Relaxed structures from a DFT study of Y in place of Ga at the 180° domain wall on (21-30) in wurtzite GaN

They can include metastable forms and reference structures, such as a clean host or a free molecule. Learned potentials proposed many of the starting structures, and made any amorphous part.

The defect with the wall at one place (Ga107N108Y), relaxed in r2SCAN+rVV10:
216
Lattice="10.3488 0 0 0 8.4054 0 -0.0001 2.9988 28.1843" pbc="T T T"
N 2.779 0.241 0.402
N 7.951 0.245 0.408
Ga 4.755 0.259 0.41
Ga 9.926 0.259 0.424
N 0.192 2.029 0.757
Ga 2.168 2.01 0.754
N 5.364 2.03 0.751
Ga 7.339 2.013 0.756
N 2.774 5.656 1.449
Ga 4.753 5.661 1.46
N 7.947 5.658 1.452
Ga 9.926 5.662 1.466
N 0.207 7.449 1.776
Ga 2.145 7.441 1.757
N 5.38 7.45 1.769
Ga 7.317 7.442 1.76
Ga 4.73 2.649 2.456
Ga 9.905 2.649 2.459
N 2.789 2.65 2.462
N 7.963 2.652 2.464
N 0.203 4.44 2.81
Ga 2.145 4.446 2.798
N 5.377 4.44 2.808
Ga 7.319 4.447 2.8
N 2.784 8.052 3.494
Ga 4.73 8.055 3.501
N 7.958 8.053 3.496
Ga 9.904 8.055 3.504
N 0.197 1.447 3.844
Ga 2.145 1.443 3.844
N 5.372 1.447 3.843
Ga 7.319 1.444 3.845
N 2.785 5.046 4.533
Ga 4.731 5.046 4.538
N 7.959 5.047 4.534
Ga 9.905 5.046 4.539
N 0.198 6.846 4.876
Ga 2.147 6.847 4.874
N 5.372 6.846 4.876
Ga 7.321 6.848 4.875
N 2.785 2.046 5.574
Ga 4.734 2.045 5.576
N 7.959 2.047 5.575
Ga 9.909 2.046 5.575
N 0.198 3.846 5.915
Ga 2.144 3.847 5.911
N 5.372 3.846 5.917
Ga 7.318 3.847 5.912
N 2.785 7.446 6.606
N 7.959 7.447 6.606
Ga 4.732 7.45 6.606
Ga 9.906 7.45 6.603
Ga 2.143 0.838 6.949
Ga 7.317 0.839 6.95
N 0.197 0.841 6.954
N 5.371 0.841 6.957
Ga 9.907 4.447 7.649
N 2.79 4.453 7.641
N 7.964 4.454 7.643
Ga 4.732 4.447 7.652
N 0.203 6.242 7.979
Ga 2.143 6.244 7.992
N 5.375 6.243 7.987
Ga 7.316 6.246 7.991
N 2.794 1.441 8.682
N 7.968 1.444 8.682
Ga 4.731 1.451 8.694
Ga 9.906 1.451 8.691
N 0.189 3.234 8.993
Ga 2.168 3.23 8.987
N 5.36 3.236 9.001
Ga 7.34 3.232 8.989
N 2.778 6.863 9.696
Ga 4.754 6.882 9.695
N 7.949 6.868 9.693
Ga 9.925 6.884 9.682
N 0.193 8.649 10.043
Ga 2.167 8.633 10.041
Ga 7.339 8.636 10.041
N 5.364 8.651 10.051
N 2.231 3.842 10.83
N 7.404 3.845 10.83
Ga 0.255 3.858 10.827
Ga 5.43 3.859 10.839
Ga 2.847 5.61 11.178
N 4.82 5.63 11.178
Ga 8.018 5.615 11.174
N 9.994 5.628 11.152
Ga 0.255 9.262 11.883
N 2.235 9.257 11.88
Ga 5.431 9.263 11.893
N 7.409 9.259 11.88
Ga 2.865 2.637 12.186
N 4.804 2.647 12.201
Ga 8.038 2.639 12.185
N 9.976 2.644 12.184
Ga 0.284 6.252 12.844
Ga 5.453 6.25 12.882
N 2.225 6.252 12.885
N 7.393 6.253 12.881
Ga 2.867 8.047 13.23
N 4.808 8.041 13.242
Ga 8.037 8.045 13.227
N 9.981 8.033 13.223
Ga 0.276 3.248 13.915
N 2.224 3.247 13.926
N 7.402 3.249 13.927
Ga 5.455 3.251 13.935
N 9.988 5.057 14.212
Ga 2.864 5.045 14.271
N 4.81 5.05 14.272
Ga 8.042 5.05 14.262
Ga 0.281 8.629 14.951
N 2.227 8.643 14.969
Ga 5.452 8.646 14.974
N 7.399 8.643 14.964
Ga 2.863 2.042 15.308
N 4.811 2.042 15.312
Ga 8.038 2.037 15.304
N 9.987 2.01 15.268
Ga 0.276 5.654 15.933
N 2.231 5.646 16.009
Ga 5.451 5.66 15.997
N 7.388 5.667 15.984
Ga 2.859 7.451 16.363
N 4.806 7.454 16.363
Ga 8.041 7.454 16.357
N 9.995 7.452 16.364
Ga 0.278 2.631 16.98
Ga 5.45 2.632 17.049
N 7.387 2.623 17.041
N 2.233 2.65 17.047
N 9.911 4.386 17.159
Ga 7.999 4.431 17.337
Ga 2.918 4.445 17.387
N 4.865 4.447 17.392
Ga 0.275 8.118 18.094
N 2.23 8.05 18.104
Ga 5.452 8.062 18.09
N 7.392 8.067 18.081
Ga 2.857 9.859 18.448
N 4.803 9.857 18.449
Ga 8.044 9.862 18.443
N 9.997 9.919 18.438
Y 0.205 5.038 19.136
N 2.408 5.044 19.142
Ga 5.48 5.045 19.144
N 7.478 5.043 19.141
Ga 2.917 6.863 19.495
N 4.865 6.862 19.496
Ga 8.002 6.91 19.506
N 9.917 7.085 19.539
Ga 0.271 10.4 20.235
N 2.228 10.448 20.193
Ga 5.452 10.429 20.189
N 7.392 10.415 20.187
Ga 2.917 3.835 20.548
N 4.865 3.838 20.545
Ga 8.001 3.803 20.587
N 9.912 3.698 20.728
N 2.234 7.442 21.23
Ga 5.451 7.45 21.25
N 7.388 7.448 21.26
Ga 0.279 7.475 21.275
Ga 2.863 9.248 21.588
N 4.808 9.249 21.588
Ga 8.044 9.243 21.597
N 9.989 9.241 21.645
Ga 0.276 4.408 22.349
N 2.232 4.435 22.275
Ga 5.451 4.444 22.293
N 7.388 4.444 22.305
Ga 2.861 6.24 22.624
N 4.807 6.243 22.626
Ga 8.042 6.24 22.629
N 9.995 6.229 22.631
N 2.227 9.846 23.325
Ga 5.451 9.848 23.323
N 7.4 9.85 23.326
Ga 0.276 9.854 23.358
Ga 2.868 3.24 23.669
N 4.812 3.242 23.672
Ga 8.043 3.242 23.68
N 9.987 3.236 23.737
Ga 0.277 6.843 24.367
N 2.225 6.84 24.357
Ga 5.453 6.846 24.356
N 7.402 6.842 24.361
Ga 2.869 8.638 24.701
N 4.816 8.643 24.707
Ga 8.041 8.64 24.705
N 9.988 8.637 24.725
Ga 0.283 3.845 25.445
N 2.225 3.849 25.401
Ga 5.452 3.843 25.408
N 7.393 3.849 25.407
Ga 2.869 5.642 25.749
N 4.81 5.641 25.741
Ga 8.042 5.642 25.753
N 9.983 5.641 25.755
N 2.219 9.243 26.435
N 7.393 9.246 26.439
Ga 5.455 9.253 26.447
Ga 0.28 9.251 26.459
Ga 2.848 11.031 26.746
N 4.825 11.037 26.756
Ga 8.021 11.034 26.753
N 10 11.032 26.78
Ga 0.257 6.281 27.46
N 2.233 6.26 27.454
Ga 5.431 6.279 27.451
N 7.406 6.263 27.456
Ga 2.845 8.03 27.796
N 4.819 8.047 27.802
Ga 8.019 8.032 27.799
N 9.994 8.046 27.813

The defect with the wall at one place (Ga107N108Y), relaxed in r2SCAN+rVV10:
216
Lattice="10.3488 0 0 0 8.4054 0 -0.0001 2.9988 28.1843" pbc="T T T"
N 2.784 0.244 0.381
N 7.957 0.241 0.38
Ga 4.758 0.259 0.39
Ga 9.933 0.257 0.378
N 0.195 2.028 0.702
Ga 2.171 2.014 0.724
N 5.368 2.03 0.728
Ga 7.341 2.01 0.729
N 2.779 5.659 1.43
Ga 4.757 5.662 1.444
N 7.953 5.656 1.431
Ga 9.933 5.661 1.434
N 0.212 7.449 1.734
Ga 2.15 7.444 1.736
Ga 7.323 7.442 1.737
N 5.384 7.452 1.752
Ga 4.735 2.65 2.432
N 2.796 2.652 2.431
N 7.963 2.652 2.436
Ga 9.904 2.652 2.394
N 0.207 4.432 2.773
Ga 2.151 4.445 2.777
N 5.38 4.441 2.792
Ga 7.321 4.446 2.78
N 2.786 8.054 3.478
Ga 4.733 8.056 3.486
N 7.964 8.051 3.477
Ga 9.912 8.053 3.465
Ga 2.146 1.45 3.812
N 5.378 1.449 3.822
Ga 7.324 1.445 3.821
N 0.2 1.456 3.762
N 2.788 5.042 4.514
Ga 4.735 5.046 4.524
N 7.961 5.042 4.519
Ga 9.906 5.029 4.502
N 0.201 6.815 4.818
Ga 2.15 6.842 4.854
N 5.377 6.847 4.862
Ga 7.325 6.846 4.858
N 2.8 2.067 5.534
Ga 4.737 2.06 5.547
Ga 9.912 2.053 5.483
N 7.956 2.046 5.56
N 0.192 3.851 5.914
Ga 2.146 3.854 5.907
N 5.381 3.853 5.913
Ga 7.329 3.851 5.913
Ga 9.909 7.436 6.53
N 2.801 7.428 6.591
Ga 4.738 7.436 6.598
N 7.954 7.455 6.597
N 0.278 0.786 6.709
Ga 2.189 0.831 6.887
N 5.322 0.847 6.942
Ga 7.268 0.845 6.937
N 2.795 4.466 7.63
Ga 4.735 4.462 7.64
Ga 9.912 4.518 7.643
N 7.958 4.449 7.654
N 0.19 6.319 7.987
Ga 2.142 6.261 7.992
N 5.384 6.256 7.998
Ga 7.33 6.258 7.998
N 2.709 1.442 8.691
Ga 4.706 1.445 8.693
N 7.779 1.443 8.691
Y 9.981 1.439 8.685
N 5.322 3.261 9.045
Ga 7.269 3.262 9.044
Ga 2.186 3.309 9.055
N 0.27 3.484 9.088
N 2.795 6.815 9.736
Ga 4.735 6.829 9.737
N 7.959 6.848 9.742
Ga 9.916 6.8 9.783
Ga 2.187 8.608 10.136
N 5.322 8.642 10.094
Ga 7.269 8.639 10.096
N 0.275 8.504 10.276
N 2.799 3.847 10.809
Ga 4.736 3.849 10.798
N 7.953 3.841 10.778
Ga 9.908 3.874 10.823
Ga 2.143 5.642 11.145
N 5.379 5.648 11.137
Ga 7.324 5.647 11.136
N 0.198 5.64 11.193
Ga 4.736 9.248 11.842
N 7.955 9.24 11.823
N 2.799 9.249 11.853
Ga 9.911 9.212 11.897
N 0.192 2.628 12.179
Ga 2.145 2.639 12.178
N 5.38 2.642 12.175
Ga 7.326 2.64 12.172
N 2.787 6.249 12.875
Ga 4.737 6.247 12.872
N 7.96 6.245 12.873
Ga 9.911 6.253 12.907
Ga 2.144 8.046 13.229
N 5.375 8.047 13.22
Ga 7.319 8.045 13.217
N 0.2 8.04 13.286
N 2.785 3.241 13.91
Ga 4.734 3.245 13.905
N 7.962 3.239 13.906
Ga 9.91 3.242 13.915
Ga 7.318 5.037 14.25
N 0.2 5.036 14.274
Ga 2.146 5.039 14.254
N 5.372 5.042 14.255
N 7.963 8.654 14.949
Ga 4.735 8.648 14.957
Ga 9.905 8.649 14.994
N 2.795 8.654 14.956
N 0.204 2.041 15.303
Ga 2.146 2.041 15.302
N 5.378 2.04 15.29
Ga 7.318 2.041 15.297
N 2.795 5.645 15.987
N 7.969 5.642 15.984
Ga 9.908 5.65 16.008
Ga 4.733 5.652 15.996
N 0.188 7.431 16.329
Ga 2.168 7.433 16.301
N 5.363 7.436 16.305
Ga 7.34 7.43 16.294
N 2.782 2.662 17.005
Ga 4.757 2.678 17
N 7.955 2.659 17.003
Ga 9.931 2.68 17.009
Ga 2.17 4.431 17.348
Ga 7.343 4.429 17.345
N 0.195 4.446 17.362
N 5.369 4.447 17.351
N 2.238 8.048 18.142
N 7.409 8.045 18.135
Ga 5.434 8.062 18.143
Ga 0.263 8.062 18.157
Ga 2.849 9.817 18.489
N 4.825 9.833 18.484
Ga 8.021 9.813 18.488
N 9.996 9.832 18.49
Ga 0.263 5.06 19.2
N 2.242 5.056 19.185
Ga 5.435 5.059 19.194
N 7.415 5.054 19.182
Ga 2.872 6.84 19.493
N 4.809 6.848 19.502
Ga 8.044 6.839 19.49
N 9.982 6.847 19.51
Ga 0.284 10.453 20.192
N 2.226 10.455 20.197
Ga 5.459 10.452 20.19
N 7.4 10.453 20.196
Ga 2.87 3.845 20.533
N 4.812 3.838 20.541
Ga 8.044 3.844 20.532
N 9.986 3.838 20.544
N 7.405 7.45 21.228
Ga 0.285 7.453 21.238
N 2.231 7.451 21.229
Ga 5.459 7.453 21.235
Ga 2.87 9.247 21.578
Ga 8.044 9.246 21.578
N 4.817 9.25 21.577
N 9.992 9.25 21.578
Ga 0.284 4.444 22.273
N 2.23 4.445 22.268
Ga 5.458 4.444 22.272
N 7.404 4.444 22.267
Ga 2.869 6.246 22.609
N 4.817 6.244 22.61
Ga 8.042 6.245 22.608
N 9.991 6.244 22.61
Ga 0.281 9.849 23.309
Ga 5.455 9.849 23.31
N 7.404 9.85 23.308
N 2.23 9.851 23.308
Ga 2.871 3.245 23.646
Ga 8.045 3.245 23.645
N 9.992 3.244 23.649
N 4.817 3.245 23.651
Ga 0.283 6.848 24.337
N 2.23 6.845 24.34
Ga 5.457 6.848 24.34
N 7.404 6.844 24.34
Ga 2.872 8.642 24.684
N 4.818 8.645 24.691
Ga 8.046 8.641 24.683
N 9.992 8.644 24.689
Ga 0.282 3.845 25.383
Ga 5.457 3.845 25.386
N 2.225 3.852 25.377
N 7.399 3.851 25.375
Ga 2.873 5.644 25.725
N 4.814 5.641 25.721
Ga 8.045 5.642 25.726
N 9.986 5.64 25.713
N 2.221 9.247 26.416
N 7.395 9.245 26.416
Ga 0.283 9.254 26.425
Ga 5.457 9.254 26.429
Ga 2.849 11.036 26.724
N 4.829 11.039 26.735
Ga 8.021 11.034 26.722
N 10 11.037 26.727
Ga 0.264 6.283 27.416
N 2.239 6.266 27.427
Ga 5.434 6.28 27.429
N 7.41 6.261 27.431
Ga 2.85 8.034 27.776
N 4.824 8.049 27.785
Ga 8.021 8.031 27.775
N 9.995 8.047 27.777

The defect with the wall at one place (Ga107N108Y), relaxed in r2SCAN+rVV10:
216
Lattice="10.3488 0 0 0 8.4054 0 -0.0001 2.9988 28.1843" pbc="T T T"
N 2.782 0.244 0.389
N 7.956 0.244 0.39
Ga 4.757 0.259 0.397
Ga 9.931 0.26 0.396
N 0.195 2.029 0.738
Ga 2.17 2.012 0.741
N 5.368 2.029 0.74
Ga 7.343 2.012 0.742
N 2.778 5.658 1.436
Ga 4.757 5.661 1.447
N 7.951 5.658 1.437
Ga 9.931 5.662 1.445
Ga 2.148 7.442 1.743
Ga 7.322 7.442 1.744
N 0.21 7.45 1.753
N 5.384 7.45 1.756
Ga 4.734 2.648 2.444
Ga 9.908 2.649 2.441
N 2.793 2.651 2.449
N 7.967 2.651 2.451
N 0.207 4.44 2.787
Ga 2.149 4.447 2.783
N 5.381 4.44 2.794
Ga 7.322 4.447 2.784
N 2.788 8.051 3.481
Ga 4.734 8.054 3.489
N 7.962 8.052 3.482
Ga 9.909 8.054 3.485
N 0.202 1.445 3.825
Ga 2.149 1.442 3.83
N 5.376 1.446 3.831
Ga 7.323 1.443 3.832
N 2.79 5.047 4.518
Ga 4.736 5.046 4.524
N 7.963 5.048 4.519
Ga 9.909 5.048 4.513
N 0.202 6.846 4.859
Ga 2.152 6.847 4.862
N 5.376 6.846 4.866
Ga 7.325 6.849 4.864
N 2.79 2.045 5.561
Ga 4.739 2.043 5.564
N 7.964 2.045 5.563
Ga 9.914 2.043 5.556
N 0.204 3.844 5.88
Ga 2.149 3.846 5.894
N 5.377 3.845 5.901
Ga 7.322 3.846 5.895
N 2.789 7.445 6.596
Ga 4.737 7.449 6.597
N 7.963 7.447 6.598
Ga 9.911 7.45 6.59
N 0.2 0.84 6.937
Ga 2.146 0.837 6.936
N 5.379 0.84 6.946
Ga 7.325 0.84 6.943
Ga 4.739 4.447 7.635
Ga 9.911 4.445 7.605
N 2.8 4.454 7.623
N 7.968 4.452 7.626
N 0.205 6.232 7.963
Ga 2.147 6.241 7.98
N 5.381 6.241 7.981
Ga 7.322 6.244 7.984
N 2.803 1.44 8.668
Ga 4.739 1.448 8.683
N 7.972 1.446 8.683
Ga 9.914 1.451 8.678
N 0.213 3.239 8.931
Ga 2.186 3.231 8.97
N 5.358 3.236 8.989
Ga 7.339 3.238 8.977
N 2.779 6.852 9.689
Ga 4.751 6.873 9.691
N 7.956 6.862 9.69
Ga 9.93 6.865 9.67
N 0.217 8.618 9.995
Ga 2.186 8.627 10.026
N 5.36 8.644 10.042
Ga 7.337 8.629 10.037
N 2.231 3.84 10.824
Ga 0.244 3.872 10.751
Ga 5.423 3.874 10.824
N 7.381 3.874 10.812
Ga 2.832 5.614 11.187
N 4.806 5.636 11.189
Ga 8.018 5.625 11.188
N 10 5.638 11.187
Ga 0.246 9.244 11.814
N 9.888 2.582 11.937
Ga 5.421 9.247 11.89
N 7.383 9.238 11.882
N 2.238 9.263 11.871
Ga 7.99 2.625 12.126
Ga 2.912 2.637 12.175
N 4.848 2.648 12.195
Ga 0.273 6.319 12.892
N 2.219 6.253 12.906
Ga 5.449 6.264 12.888
N 7.383 6.273 12.886
Ga 2.85 8.058 13.243
Ga 8.039 8.062 13.245
N 9.986 8.112 13.243
N 4.791 8.048 13.256
Y 0.197 3.24 13.92
N 2.398 3.244 13.938
Ga 5.479 3.249 13.947
N 7.475 3.244 13.94
Ga 2.913 5.059 14.295
N 4.86 5.062 14.296
Ga 7.998 5.108 14.309
N 9.913 5.282 14.338
Ga 0.269 8.602 15.037
N 2.224 8.647 14.992
Ga 5.449 8.629 14.993
N 7.388 8.616 14.991
Ga 2.91 2.036 15.343
N 4.859 2.038 15.343
Ga 7.996 2.005 15.385
N 9.911 1.904 15.52
N 2.23 5.642 16.028
Ga 5.447 5.649 16.049
N 7.384 5.648 16.06
Ga 0.276 5.674 16.072
Ga 2.859 7.448 16.386
N 4.804 7.448 16.388
Ga 8.04 7.444 16.397
N 9.985 7.441 16.442
Ga 0.274 2.61 17.144
N 2.229 2.635 17.074
Ga 5.447 2.644 17.092
N 7.385 2.644 17.104
Ga 2.857 4.441 17.422
N 4.804 4.444 17.426
Ga 8.039 4.44 17.429
N 9.992 4.43 17.43
N 2.224 8.046 18.122
Ga 5.449 8.048 18.121
N 7.397 8.05 18.125
Ga 0.275 8.055 18.154
Ga 2.863 9.846 18.472
N 4.809 9.846 18.471
Ga 8.038 9.847 18.483
N 9.984 9.841 18.534
Ga 0.275 5.042 19.166
N 2.223 5.043 19.156
Ga 5.45 5.044 19.157
N 7.4 5.044 19.16
Ga 2.864 6.844 19.505
N 4.812 6.844 19.504
Ga 8.037 6.845 19.509
N 9.985 6.838 19.521
Ga 0.28 10.449 20.239
N 2.228 10.449 20.205
Ga 5.449 10.448 20.203
N 7.396 10.449 20.211
Ga 2.865 3.845 20.543
N 4.813 3.845 20.543
Ga 8.038 3.844 20.547
N 9.986 3.846 20.555
Ga 0.277 7.444 21.248
N 2.226 7.446 21.237
Ga 5.452 7.446 21.237
N 7.399 7.447 21.24
Ga 2.866 9.245 21.587
N 4.813 9.245 21.586
Ga 8.038 9.246 21.591
N 9.986 9.241 21.607
Ga 0.278 4.447 22.283
N 2.226 4.446 22.274
Ga 5.452 4.444 22.275
N 7.4 4.446 22.277
Ga 2.866 6.245 22.621
N 4.814 6.244 22.62
Ga 8.039 6.245 22.623
N 9.987 6.244 22.63
Ga 0.278 9.846 23.331
N 2.227 9.848 23.319
Ga 5.451 9.847 23.319
N 7.4 9.849 23.321
Ga 2.868 3.244 23.654
N 4.814 3.244 23.657
Ga 8.042 3.244 23.656
N 9.989 3.244 23.663
Ga 5.454 6.847 24.35
Ga 0.28 6.848 24.355
N 2.227 6.844 24.352
N 7.401 6.844 24.353
Ga 2.87 8.641 24.695
N 4.815 8.644 24.7
Ga 8.043 8.641 24.696
N 9.989 8.643 24.708
Ga 0.28 3.845 25.396
Ga 5.454 3.844 25.393
N 2.223 3.85 25.385
N 7.397 3.851 25.386
Ga 2.87 5.642 25.738
N 4.811 5.639 25.731
Ga 8.044 5.641 25.739
N 9.985 5.639 25.735
N 2.22 9.246 26.427
N 7.393 9.246 26.428
Ga 0.281 9.255 26.441
Ga 5.455 9.254 26.437
Ga 2.847 11.035 26.732
N 4.826 11.039 26.743
Ga 8.021 11.035 26.733
N 10 11.039 26.744
Ga 0.26 6.279 27.441
N 2.235 6.262 27.442
Ga 5.434 6.278 27.439
N 7.409 6.261 27.443
Ga 2.847 8.031 27.784
N 4.822 8.047 27.791
Ga 8.02 8.031 27.784
N 9.995 8.046 27.791

The defect with the wall at one place (Ga107N108Y), relaxed in r2SCAN+rVV10:
216
Lattice="10.3488 0 0 0 8.4054 0 -0.0001 2.9988 28.1843" pbc="T T T"
N 2.78 0.244 0.39
N 7.954 0.244 0.39
Ga 4.755 0.26 0.396
Ga 9.929 0.26 0.397
N 0.192 2.029 0.738
Ga 2.168 2.012 0.741
N 5.366 2.03 0.738
Ga 7.341 2.012 0.741
N 2.776 5.658 1.437
Ga 4.754 5.662 1.448
N 7.949 5.658 1.436
Ga 9.928 5.662 1.445
Ga 2.146 7.442 1.743
Ga 7.319 7.442 1.743
N 0.207 7.45 1.753
N 5.381 7.451 1.755
Ga 4.731 2.649 2.442
Ga 9.905 2.649 2.44
N 2.79 2.651 2.448
N 7.964 2.652 2.448
N 0.204 4.441 2.789
Ga 2.146 4.447 2.785
N 5.378 4.441 2.795
Ga 7.319 4.448 2.784
N 2.785 8.051 3.482
Ga 4.731 8.055 3.488
N 7.959 8.052 3.48
Ga 9.906 8.054 3.485
N 0.199 1.445 3.822
Ga 2.146 1.443 3.828
N 5.373 1.447 3.828
Ga 7.32 1.443 3.828
N 2.786 5.048 4.521
Ga 4.731 5.049 4.524
N 7.959 5.05 4.517
Ga 9.906 5.049 4.514
N 0.198 6.847 4.862
Ga 2.148 6.848 4.864
N 5.372 6.849 4.867
Ga 7.322 6.85 4.862
N 2.786 2.045 5.557
Ga 4.734 2.045 5.558
N 7.959 2.048 5.557
Ga 9.908 2.043 5.551
N 0.201 3.842 5.881
Ga 2.147 3.845 5.901
N 5.371 3.845 5.902
Ga 7.318 3.848 5.895
N 2.785 7.448 6.601
Ga 4.735 7.45 6.601
Ga 9.91 7.449 6.596
N 7.96 7.451 6.597
N 0.197 0.844 6.933
Ga 2.143 0.844 6.936
N 5.374 0.846 6.942
Ga 7.322 0.846 6.939
N 2.785 4.442 7.633
N 7.959 4.449 7.622
Ga 9.907 4.447 7.6
Ga 4.729 4.451 7.629
N 0.196 6.236 7.97
Ga 2.142 6.238 7.976
N 5.372 6.246 7.984
Ga 7.318 6.244 7.973
N 2.792 1.45 8.666
Ga 4.732 1.447 8.676
Ga 9.912 1.442 8.672
N 7.967 1.456 8.673
N 0.207 3.246 8.969
Ga 2.148 3.243 9.026
N 5.37 3.244 9.008
Ga 7.307 3.25 9.003
N 2.792 6.829 9.714
Ga 9.91 6.838 9.709
Ga 4.728 6.854 9.721
N 7.97 6.853 9.706
N 0.214 8.607 9.987
Ga 2.187 8.625 10.011
N 5.354 8.641 10.029
Ga 7.336 8.638 10.018
Ga 9.885 3.893 10.645
N 2.793 3.852 10.735
Ga 4.774 3.888 10.724
N 7.908 3.896 10.706
N 0.186 5.643 11.094
Ga 2.167 5.619 11.086
N 5.352 5.664 11.091
Ga 7.325 5.659 11.074
Ga 0.259 9.239 11.806
N 2.246 9.245 11.861
Ga 5.429 9.25 11.876
N 7.388 9.23 11.867
N 9.923 2.558 11.987
Ga 2.914 2.597 12.217
N 4.888 2.639 12.21
Ga 7.978 2.607 12.159
N 2.237 6.25 12.929
Ga 0.253 6.328 12.93
Ga 5.43 6.277 12.933
N 7.398 6.281 12.912
Ga 2.856 8.044 13.238
Ga 8.047 8.057 13.236
N 9.989 8.117 13.242
N 4.792 8.06 13.253
Y 0.21 3.245 13.93
N 2.407 3.24 13.944
Ga 5.488 3.248 13.941
N 7.476 3.248 13.944
Ga 2.917 5.057 14.289
N 4.858 5.054 14.301
Ga 8 5.11 14.302
N 9.909 5.279 14.347
Ga 0.274 8.605 15.038
N 2.228 8.646 14.989
Ga 5.456 8.635 14.993
N 7.393 8.619 14.986
N 4.865 2.041 15.345
Ga 2.917 2.029 15.351
Ga 8.003 2.003 15.388
N 9.915 1.902 15.525
N 2.234 5.637 16.028
Ga 5.451 5.649 16.054
N 7.387 5.646 16.06
Ga 0.281 5.674 16.078
Ga 2.861 7.445 16.383
N 4.808 7.449 16.385
Ga 8.042 7.443 16.393
N 9.988 7.44 16.442
Ga 0.276 2.608 17.147
N 2.232 2.634 17.076
Ga 5.452 2.644 17.093
N 7.388 2.645 17.105
Ga 2.86 4.44 17.423
N 4.806 4.443 17.427
Ga 8.042 4.441 17.428
N 9.994 4.429 17.431
N 2.227 8.045 18.12
Ga 5.452 8.048 18.119
N 7.399 8.049 18.123
Ga 0.277 8.054 18.154
Ga 2.866 9.844 18.473
N 4.811 9.845 18.472
Ga 8.041 9.846 18.483
N 9.986 9.839 18.536
Ga 0.277 5.041 19.168
N 2.225 5.042 19.157
Ga 5.453 5.044 19.158
N 7.402 5.044 19.161
Ga 2.866 6.843 19.505
N 4.814 6.844 19.503
Ga 8.038 6.845 19.507
N 9.987 6.838 19.521
Ga 0.281 10.449 20.24
N 2.23 10.448 20.206
Ga 5.451 10.447 20.204
N 7.398 10.448 20.211
Ga 2.867 3.844 20.544
N 4.814 3.844 20.543
Ga 8.039 3.844 20.547
N 9.988 3.845 20.556
Ga 0.278 7.444 21.248
N 2.227 7.446 21.237
Ga 5.453 7.446 21.236
N 7.401 7.446 21.239
Ga 2.867 9.245 21.587
N 4.814 9.245 21.586
Ga 8.039 9.245 21.591
N 9.987 9.24 21.608
Ga 0.278 4.446 22.283
N 2.227 4.445 22.275
Ga 5.453 4.444 22.275
N 7.401 4.446 22.277
Ga 2.866 6.245 22.621
N 4.814 6.244 22.62
Ga 8.04 6.245 22.622
N 9.988 6.243 22.63
Ga 0.278 9.846 23.332
N 2.228 9.848 23.319
Ga 5.452 9.847 23.319
N 7.4 9.848 23.321
Ga 2.868 3.243 23.654
N 4.814 3.244 23.657
Ga 8.042 3.243 23.656
N 9.989 3.243 23.663
Ga 5.454 6.847 24.349
Ga 0.279 6.847 24.355
N 2.227 6.844 24.352
N 7.401 6.844 24.352
Ga 2.869 8.641 24.695
N 4.815 8.644 24.7
Ga 8.043 8.641 24.696
N 9.989 8.642 24.709
Ga 0.279 3.844 25.397
Ga 5.454 3.844 25.393
N 2.222 3.85 25.385
N 7.396 3.85 25.386
Ga 2.869 5.641 25.738
N 4.81 5.639 25.73
Ga 8.043 5.641 25.738
N 9.984 5.639 25.734
N 2.219 9.246 26.427
N 7.392 9.246 26.427
Ga 0.28 9.254 26.442
Ga 5.454 9.254 26.438
Ga 2.846 11.035 26.733
N 4.825 11.039 26.743
Ga 8.02 11.035 26.733
N 9.999 11.039 26.745
Ga 0.258 6.279 27.44
N 2.234 6.261 27.441
Ga 5.432 6.279 27.439
N 7.407 6.262 27.441
Ga 2.845 8.031 27.784
N 4.82 8.047 27.791
Ga 8.019 8.031 27.784
N 9.993 8.046 27.792
